Relaxed crystal structures

CsVO3 (Pbcm), relaxed in r2SCAN+U:
{"group": "Pbcm", "cell": {"a": 5.464, "b": 12.295, "c": 5.782}, "sites": [["Cs", "4d", 0.9149, 0.4021, 0.25], ["V", "4d", 0.4498, 0.1719, 0.25], ["O", "4d", 0.1519, 0.1528, 0.25], ["O", "4d", 0.5905, 0.0546, 0.25], ["O", "4c", 0.5416, 0.25, 0]]}

BiVO4 (P21/c), relaxed in r2SCAN+U:
{"group": "P2_1/n", "cell": {"a": 6.793, "b": 7.668, "c": 6.782, "beta": 104.14}, "sites": [["Bi", "4e", 0.2808, 0.1094, 0.097], ["V", "4e", 0.2937, 0.1733, 0.6127], ["O", "4e", 0.2504, 1.0345, 0.4086], ["O", "4e", 0.3837, 0.3664, 0.5379], ["O", "4e", 0.4721, 0.0909, 0.8223], ["O", "4e", 0.0943, 0.2146, 0.7096]]}

BiVO4 (Pbcn), relaxed in r2SCAN+U:
{"group": "Pnca", "cell": {"a": 5.306, "b": 5.025, "c": 11.979}, "sites": [["Bi", "4c", 0.25, 0, 0.1149], ["V", "4c", 0.25, 0, 0.3936], ["O", "8d", 0.0842, 0.2556, 0.4658], ["O", "8d", 0.4562, 0.1471, 0.3076]]}

Bi4TaV3O16 (P2), relaxed in r2SCAN+U:
{"group": "P2", "cell": {"a": 5.14, "b": 12.006, "c": 5.226, "beta": 90.88}, "sites": [["Bi", "1a", 0, 0.115, 0], ["Bi", "1c", 0.5, 0.6102, 0], ["Bi", "1b", 0, 0.8772, 0.5], ["Bi", "1d", 0.5, 0.3545, 0.5], ["Ta", "1a", 0, 0.4048, 0], ["V", "1c", 0.5, 0.8889, 0], ["V", "1b", 0, 0.5993, 0.5], ["V", "1d", 0.5, 0.0918, 0.5], ["O", "2e", 0.2887, 0.4607, 0.8023], ["O", "2e", 0.2561, 0.962, 0.8216], ["O", "2e", 0.1982, 0.5278, 0.2747], ["O", "2e", 0.2425, 0.0261, 0.3283], ["O", "2e", 0.1539, 0.2989, 0.2137], ["O", "2e", 0.3392, 0.8029, 0.1951], ["O", "2e", 0.8146, 0.6868, 0.3272], ["O", "2e", 0.6434, 0.1813, 0.2951]]}

Bi5V3O15 (P1), relaxed in r2SCAN+U:
{"group": "P1", "cell": {"a": 5.353, "b": 5.104, "c": 11.811, "alpha": 89.82, "beta": 89.94, "gamma": 88.3}, "sites": [["Bi", "1a", 0, 0, 0.5], ["Bi", "1a", 0.4739, 0.502, -0.0247], ["Bi", "1a", -0.0126, 0.512, 0.2142], ["Bi", "1a", 0.5105, 0.0226, 0.7119], ["Bi", "1a", 0.4941, 0.5048, 0.4557], ["V", "1a", 0.01, 0.0179, -0.0106], ["V", "1a", 0.5212, 0.0262, 0.225], ["V", "1a", 0.0139, 0.5287, 0.7357], ["O", "1a", 0.1533, 0.7438, 0.0613], ["O", "1a", 0.8634, 0.2563, 0.0752], ["O", "1a", 0.2418, 0.1674, 0.9139], ["O", "1a", 0.7798, 0.907, 0.9118], ["O", "1a", 0.3645, 0.2507, 0.1402], ["O", "1a", 0.6621, 0.7478, 0.1597], ["O", "1a", 0.7359, 0.1963, 0.3029], ["O", "1a", 0.3088, 0.9165, 0.3166], ["O", "1a", 0.8741, 0.7891, 0.6542], ["O", "1a", 0.1605, 0.2834, 0.6572], ["O", "1a", 0.2439, 0.6553, 0.8189], ["O", "1a", 0.7736, 0.407, 0.8084], ["O", "1a", 0.667, 0.2422, 0.5711], ["O", "1a", 0.3579, 0.7925, 0.5722], ["O", "1a", 0.84, 0.6629, 0.4171]]}

Bi5V3O15 (P1), relaxed in r2SCAN+U:
{"group": "P1", "cell": {"a": 5.44, "b": 5.051, "c": 12.208, "alpha": 90.58, "beta": 94.85, "gamma": 90.26}, "sites": [["Bi", "1a", 0.25, 0, 0.11], ["Bi", "1a", 0.1306, 0.5175, 0.616], ["Bi", "1a", 0.7108, -0.0181, 0.8866], ["Bi", "1a", 0.5644, 0.4818, 0.4055], ["Bi", "1a", 0.0431, 0.9841, 0.3741], ["V", "1a", 0.1806, 0.4977, 0.9002], ["V", "1a", 0.6354, 0.0138, 0.623], ["V", "1a", 0.7064, 0.5102, 0.1228], ["O", "1a", -0.0657, 0.2772, 0.4811], ["O", "1a", 0.2702, 0.7345, 0.4787], ["O", "1a", 0.0389, 0.2269, 0.9656], ["O", "1a", 0.3576, 0.7433, 0.9763], ["O", "1a", 0.7888, 0.7754, 0.549], ["O", "1a", 0.4604, 0.2754, 0.5545], ["O", "1a", 0.8669, 0.7348, 0.0463], ["O", "1a", 0.5528, 0.2369, 0.0516], ["O", "1a", 0.3667, 0.1516, 0.3244], ["O", "1a", 0.3678, 0.3673, 0.8161], ["O", "1a", -0.0437, 0.6596, 0.8223], ["O", "1a", 0.4493, 0.8573, 0.7036], ["O", "1a", 0.8453, 0.1509, 0.7165], ["O", "1a", 0.4958, 0.6746, 0.1947], ["O", "1a", 0.9011, 0.3843, 0.22]]}

Bi5V3O15 (P1), relaxed in r2SCAN+U:
{"group": "P1", "cell": {"a": 7.523, "b": 7.307, "c": 6.934, "alpha": 88.01, "beta": 122.3, "gamma": 93.41}, "sites": [["Bi", "1a", 0.5, 0, 0], ["Bi", "1a", 0.0387, 0.5064, 0.0215], ["Bi", "1a", 0.4914, 0.2614, 0.4506], ["Bi", "1a", 0.0125, 0.7501, 0.4589], ["Bi", "1a", 0.9729, 0.005, 0.9412], ["V", "1a", 0.5456, 0.497, 0.0025], ["V", "1a", 0.5248, 0.759, 0.4838], ["V", "1a", 0.0368, 0.2422, 0.4886], ["O", "1a", 0.5544, 0.2993, 0.1621], ["O", "1a", 0.6672, 0.6982, 0.166], ["O", "1a", 0.6669, 0.4438, 0.8611], ["O", "1a", 0.2949, 0.5429, 0.8331], ["O", "1a", 0.4991, 0.9565, 0.321], ["O", "1a", 0.3941, 0.5495, 0.3431], ["O", "1a", 0.4456, 0.8246, 0.6534], ["O", "1a", 0.7872, 0.7287, 0.6472], ["O", "1a", 0.9986, 0.4439, 0.3253], ["O", "1a", 0.9093, 0.0453, 0.3281], ["O", "1a", 0.9411, 0.2703, 0.6564], ["O", "1a", 0.299, 0.1987, 0.6416], ["O", "1a", 0.0663, 0.7805, 0.1768], ["O", "1a", 0.177, 0.2214, 0.1635], ["O", "1a", 0.18, 0.9193, 0.8554]]}

Bi4TaV3O16 (C2), relaxed in r2SCAN+U:
{"group": "C2", "cell": {"a": 7.266, "b": 11.515, "c": 7.448, "beta": 88.31}, "sites": [["Bi", "2a", 0, 0.4916, 0], ["Bi", "2b", 0, 0.012, 0.5], ["Bi", "4c", 0.2552, 0.256, 0.2614], ["Ta", "2a", 0, 0.0224, 0], ["V", "2b", 0, 0.5044, 0.5], ["V", "4c", 0.2375, 0.2513, 0.7512], ["O", "4c", 0.9333, 0.0898, 0.7792], ["O", "4c", 0.1991, 0.9264, 0.9418], ["O", "4c", 0.456, 0.0845, 0.3117], ["O", "4c", 0.6968, 0.9238, 0.4495], ["O", "4c", 0.2607, 0.1651, 0.9384], ["O", "4c", 0.1911, 0.1795, 0.5516], ["O", "4c", 0.0455, 0.3373, 0.804], ["O", "4c", 0.4316, 0.3298, 0.7122]]}

Bi5V3O15 (P1), relaxed in r2SCAN+U:
{"group": "P1", "cell": {"a": 10.678, "b": 5.144, "c": 7.009, "alpha": 67.67, "beta": 67.32, "gamma": 88.12}, "sites": [["Bi", "1a", 0.25, 0.5, 0], ["Bi", "1a", 0.721, 0.4948, -0.0182], ["Bi", "1a", 0.8879, 0.3251, 0.3839], ["Bi", "1a", 0.3778, 0.2891, 0.4978], ["Bi", "1a", 1.0118, 1.0531, 0.8945], ["V", "1a", 0.5021, 0.0185, -0.0308], ["V", "1a", 0.1337, 0.8026, 0.4671], ["V", "1a", 0.6319, 0.7911, 0.4471], ["O", "1a", 0.5225, 0.6755, 0.1241], ["O", "1a", 0.3866, 0.1699, 0.1294], ["O", "1a", 0.6634, 0.2152, 0.8403], ["O", "1a", 0.4396, 0.9907, 0.7889], ["O", "1a", 0.0986, 0.1295, 0.2969], ["O", "1a", 0.2328, 0.5926, 0.3446], ["O", "1a", 0.9798, 0.6136, 0.6447], ["O", "1a", 0.2033, 0.885, 0.6266], ["O", "1a", 0.5982, 0.1255, 0.2968], ["O", "1a", 0.7434, 0.6327, 0.2759], ["O", "1a", 0.4768, 0.5791, 0.6008], ["O", "1a", 0.709, 0.8221, 0.6058], ["O", "1a", 0.0422, 0.6787, 0.1313], ["O", "1a", 0.8813, 0.2309, 0.1216], ["O", "1a", 0.1977, 0.2682, 0.8253]]}
